Relaxed structures from a DFT study of CHCNH adsorbed on Rh(111)

They can include metastable forms and reference structures, such as a clean host or a free molecule. Learned potentials proposed many of the starting structures, and made any amorphous part.

A slab (C2H2NRh64), relaxed in rev-vdW-DF2 with the first 32 atoms held:
69
Lattice="10.7803 0 0 -5.3901 9.336 0 0 0 22.5" pbc="T T F"
Rh 0 1.556 6
Rh 2.695 1.556 6
Rh 5.39 1.556 6
Rh 8.085 1.556 6
Rh -1.347 3.89 6
Rh 1.347 3.89 6
Rh 4.043 3.89 6
Rh 6.738 3.89 6
Rh -2.695 6.224 6
Rh 0 6.224 6
Rh 2.695 6.224 6
Rh 5.39 6.224 6
Rh -4.043 8.558 6
Rh -1.348 8.558 6
Rh 1.348 8.558 6
Rh 4.043 8.558 6
Rh 1.347 0.778 8.2
Rh 4.043 0.778 8.2
Rh 6.738 0.778 8.2
Rh 9.433 0.778 8.2
Rh 0 3.112 8.2
Rh 2.695 3.112 8.2
Rh 5.39 3.112 8.2
Rh 8.085 3.112 8.2
Rh -1.347 5.446 8.2
Rh 1.347 5.446 8.2
Rh 4.043 5.446 8.2
Rh 6.738 5.446 8.2
Rh -2.695 7.78 8.2
Rh 0 7.78 8.2
Rh 2.695 7.78 8.2
Rh 5.39 7.78 8.2
Rh 0 0.003 10.363
Rh 2.689 0.007 10.369
Rh 5.383 0.001 10.365
Rh 8.082 0 10.361
Rh -1.344 2.331 10.353
Rh 4.034 2.342 10.36
Rh 6.736 2.342 10.364
Rh 1.34 2.357 10.383
Rh -2.698 4.684 10.365
Rh -0.013 4.67 10.356
Rh 2.663 4.661 10.393
Rh 5.381 4.673 10.371
Rh -4.039 7.001 10.372
Rh -1.361 6.997 10.37
Rh 1.345 7.001 10.365
Rh 4.041 6.997 10.368
Rh -0.008 1.533 12.52
Rh 2.695 1.564 12.53
Rh 5.393 1.565 12.53
Rh 8.081 1.556 12.526
Rh 4.045 3.899 12.539
Rh 6.711 3.888 12.533
Rh 2.696 6.241 12.523
Rh 5.406 6.226 12.539
Rh -4.048 8.558 12.532
Rh -1.367 8.619 12.531
Rh 1.355 8.576 12.524
Rh 4.04 8.556 12.531
Rh -1.393 3.855 12.561
Rh -0.018 6.308 12.57
Rh 1.369 3.865 12.697
Rh -2.704 6.227 12.721
C -0.551 4.845 14.08
C -1.332 6.018 14.214
N 0.554 4.26 14.55
H -1.407 6.641 15.115
H 1.071 4.734 15.302

A slab (C2H2NRh64), relaxed in rev-vdW-DF2 with the first 32 atoms held:
69
Lattice="10.7803 0 0 -5.3901 9.336 0 0 0 22.5" pbc="T T F"
Rh 0 1.556 6
Rh 2.695 1.556 6
Rh 5.39 1.556 6
Rh 8.085 1.556 6
Rh -1.347 3.89 6
Rh 1.347 3.89 6
Rh 4.043 3.89 6
Rh 6.738 3.89 6
Rh -2.695 6.224 6
Rh 0 6.224 6
Rh 2.695 6.224 6
Rh 5.39 6.224 6
Rh -4.043 8.558 6
Rh -1.348 8.558 6
Rh 1.348 8.558 6
Rh 4.043 8.558 6
Rh 1.347 0.778 8.2
Rh 4.043 0.778 8.2
Rh 6.738 0.778 8.2
Rh 9.433 0.778 8.2
Rh 0 3.112 8.2
Rh 2.695 3.112 8.2
Rh 5.39 3.112 8.2
Rh 8.085 3.112 8.2
Rh -1.347 5.446 8.2
Rh 1.347 5.446 8.2
Rh 4.043 5.446 8.2
Rh 6.738 5.446 8.2
Rh -2.695 7.78 8.2
Rh 0 7.78 8.2
Rh 2.695 7.78 8.2
Rh 5.39 7.78 8.2
Rh -1.35 2.337 10.362
Rh 1.34 2.341 10.362
Rh 4.037 2.336 10.358
Rh 6.732 2.334 10.357
Rh -0.007 4.686 10.374
Rh 2.687 4.675 10.362
Rh 5.389 4.675 10.363
Rh 8.084 4.667 10.353
Rh -4.037 7.003 10.378
Rh -1.353 7.001 10.358
Rh 1.335 7 10.373
Rh 4.039 7.002 10.372
Rh -5.371 9.32 10.401
Rh -2.706 9.334 10.362
Rh -0.017 9.32 10.399
Rh 2.692 9.327 10.366
Rh -0.022 1.575 12.53
Rh 2.676 1.637 12.513
Rh 5.403 1.583 12.529
Rh 8.075 1.553 12.527
Rh -1.352 3.852 12.519
Rh 1.349 3.901 12.533
Rh 4.044 3.908 12.528
Rh 6.724 3.883 12.525
Rh 2.673 6.232 12.541
Rh 5.362 6.216 12.531
Rh 1.356 8.566 12.53
Rh 4.041 8.559 12.54
Rh -2.716 6.166 12.582
Rh -1.346 8.67 12.602
Rh 0.015 6.21 12.671
Rh -4.083 8.607 12.661
C -2.044 7.36 14.046
C -1.276 6.222 14.235
N -2.781 8.443 14.311
H -1.244 5.589 15.126
H -2.627 9.01 15.152

A slab (C2H2NRh64), relaxed in rev-vdW-DF2 with the first 32 atoms held:
69
Lattice="10.7803 0 0 -5.3901 9.336 0 0 0 22.5" pbc="T T F"
Rh 0 1.556 6
Rh 2.695 1.556 6
Rh 5.39 1.556 6
Rh 8.085 1.556 6
Rh -1.347 3.89 6
Rh 1.347 3.89 6
Rh 4.043 3.89 6
Rh 6.738 3.89 6
Rh -2.695 6.224 6
Rh 0 6.224 6
Rh 2.695 6.224 6
Rh 5.39 6.224 6
Rh -4.043 8.558 6
Rh -1.348 8.558 6
Rh 1.348 8.558 6
Rh 4.043 8.558 6
Rh 1.347 0.778 8.2
Rh 4.043 0.778 8.2
Rh 6.738 0.778 8.2
Rh 9.433 0.778 8.2
Rh 0 3.112 8.2
Rh 2.695 3.112 8.2
Rh 5.39 3.112 8.2
Rh 8.085 3.112 8.2
Rh -1.347 5.446 8.2
Rh 1.347 5.446 8.2
Rh 4.043 5.446 8.2
Rh 6.738 5.446 8.2
Rh -2.695 7.78 8.2
Rh 0 7.78 8.2
Rh 2.695 7.78 8.2
Rh 5.39 7.78 8.2
Rh 2.695 0.003 10.365
Rh 5.38 0.031 10.393
Rh 8.074 0.003 10.36
Rh 10.776 0.006 10.365
Rh 1.345 2.348 10.37
Rh 4.034 2.344 10.356
Rh 6.714 2.329 10.383
Rh 9.424 2.336 10.369
Rh 0.003 4.666 10.373
Rh 2.68 4.663 10.366
Rh 5.395 4.666 10.353
Rh 8.082 4.666 10.363
Rh -4.044 7.004 10.361
Rh -1.344 7.006 10.368
Rh 1.339 7.007 10.371
Rh 4.035 7 10.364
Rh -0.062 1.542 12.531
Rh 8.079 1.552 12.53
Rh -1.35 3.894 12.532
Rh 6.755 3.908 12.52
Rh -2.695 6.228 12.531
Rh 0.006 6.209 12.539
Rh 2.683 6.248 12.533
Rh 5.388 6.228 12.526
Rh -4.054 8.543 12.524
Rh -1.361 8.549 12.523
Rh 1.341 8.552 12.539
Rh 4.036 8.551 12.53
Rh 2.614 1.529 12.57
Rh 4.051 3.946 12.561
Rh 5.423 1.55 12.697
Rh 1.341 3.896 12.722
C 3.617 2.722 14.08
C 2.21 2.812 14.214
N 4.676 2.058 14.55
H 1.634 2.566 15.116
H 4.526 1.375 15.303

A slab (C2H2NRh64), relaxed in rev-vdW-DF2 with the first 32 atoms held:
69
Lattice="10.7803 0 0 -5.3901 9.336 0 0 0 22.5" pbc="T T F"
Rh 0 1.556 6
Rh 2.695 1.556 6
Rh 5.39 1.556 6
Rh 8.085 1.556 6
Rh -1.347 3.89 6
Rh 1.347 3.89 6
Rh 4.043 3.89 6
Rh 6.738 3.89 6
Rh -2.695 6.224 6
Rh 0 6.224 6
Rh 2.695 6.224 6
Rh 5.39 6.224 6
Rh -4.043 8.558 6
Rh -1.348 8.558 6
Rh 1.348 8.558 6
Rh 4.043 8.558 6
Rh 1.347 0.778 8.2
Rh 4.043 0.778 8.2
Rh 6.738 0.778 8.2
Rh 9.433 0.778 8.2
Rh 0 3.112 8.2
Rh 2.695 3.112 8.2
Rh 5.39 3.112 8.2
Rh 8.085 3.112 8.2
Rh -1.347 5.446 8.2
Rh 1.347 5.446 8.2
Rh 4.043 5.446 8.2
Rh 6.738 5.446 8.2
Rh -2.695 7.78 8.2
Rh 0 7.78 8.2
Rh 2.695 7.78 8.2
Rh 5.39 7.78 8.2
Rh 5.393 0.005 10.365
Rh 8.08 0.007 10.377
Rh 10.769 0.004 10.364
Rh 1.338 2.328 10.366
Rh 4.043 2.328 10.366
Rh 6.734 2.327 10.364
Rh 9.427 2.326 10.367
Rh -0.005 4.668 10.364
Rh 2.69 4.674 10.365
Rh 5.384 4.668 10.368
Rh 8.08 4.666 10.362
Rh -1.349 7.004 10.365
Rh 1.349 7.014 10.378
Rh 4.033 7.013 10.372
Rh 6.728 7.004 10.364
Rh -2.7 9.333 10.374
Rh 0.008 1.561 12.528
Rh 2.687 1.55 12.533
Rh 5.365 1.563 12.528
Rh -1.354 3.897 12.53
Rh 1.339 3.88 12.528
Rh 4.034 3.883 12.53
Rh 6.732 3.896 12.528
Rh -2.703 6.228 12.529
Rh -0.019 6.211 12.535
Rh 2.69 6.181 12.524
Rh 5.392 6.209 12.536
Rh -4.064 8.556 12.533
Rh -1.34 8.552 12.532
Rh 8.076 1.597 12.636
Rh 1.333 8.534 12.629
Rh 4.045 8.53 12.625
C 2.689 8.669 14.149
C 8.099 0.729 14.487
H 2.685 7.916 14.953
N 8.121 1.347 15.586
H 8.137 2.372 15.565

A slab (C2H2NRh64), relaxed in rev-vdW-DF2 with the first 32 atoms held:
69
Lattice="10.7803 0 0 -5.3901 9.336 0 0 0 22.5" pbc="T T F"
Rh 0 1.556 6
Rh 2.695 1.556 6
Rh 5.39 1.556 6
Rh 8.085 1.556 6
Rh -1.347 3.89 6
Rh 1.347 3.89 6
Rh 4.043 3.89 6
Rh 6.738 3.89 6
Rh -2.695 6.224 6
Rh 0 6.224 6
Rh 2.695 6.224 6
Rh 5.39 6.224 6
Rh -4.043 8.558 6
Rh -1.348 8.558 6
Rh 1.348 8.558 6
Rh 4.043 8.558 6
Rh 1.347 0.778 8.2
Rh 4.043 0.778 8.2
Rh 6.738 0.778 8.2
Rh 9.433 0.778 8.2
Rh 0 3.112 8.2
Rh 2.695 3.112 8.2
Rh 5.39 3.112 8.2
Rh 8.085 3.112 8.2
Rh -1.347 5.446 8.2
Rh 1.347 5.446 8.2
Rh 4.043 5.446 8.2
Rh 6.738 5.446 8.2
Rh -2.695 7.78 8.2
Rh 0 7.78 8.2
Rh 2.695 7.78 8.2
Rh 5.39 7.78 8.2
Rh -4.033 7 10.345
Rh 8.076 0.001 10.371
Rh 1.345 2.339 10.363
Rh 4.039 2.338 10.365
Rh 9.419 2.338 10.365
Rh 6.728 2.351 10.379
Rh -0.005 4.666 10.372
Rh 2.695 4.683 10.38
Rh 5.387 4.672 10.357
Rh 8.068 4.665 10.371
Rh -1.349 6.993 10.367
Rh 1.364 6.987 10.399
Rh 4.041 6.995 10.372
Rh -2.701 9.333 10.36
Rh -0.003 9.334 10.365
Rh 5.379 9.332 10.365
Rh 2.671 1.535 12.527
Rh 5.381 1.507 12.521
Rh -0.011 1.561 12.53
Rh 8.073 1.567 12.54
Rh -1.386 3.89 12.541
Rh 1.315 3.873 12.526
Rh -2.707 6.23 12.525
Rh -0.022 6.216 12.538
Rh -1.365 8.547 12.53
Rh -4.056 8.554 12.525
Rh 1.333 8.558 12.535
Rh 4.024 8.602 12.531
Rh 4.03 3.813 12.57
Rh 5.378 6.271 12.554
Rh 6.716 3.901 12.718
Rh 2.651 6.248 12.708
C 4.565 5.3 14.096
C 5.331 4.107 14.208
N 3.456 5.866 14.58
H 5.404 3.483 15.109
H 2.941 5.36 15.312
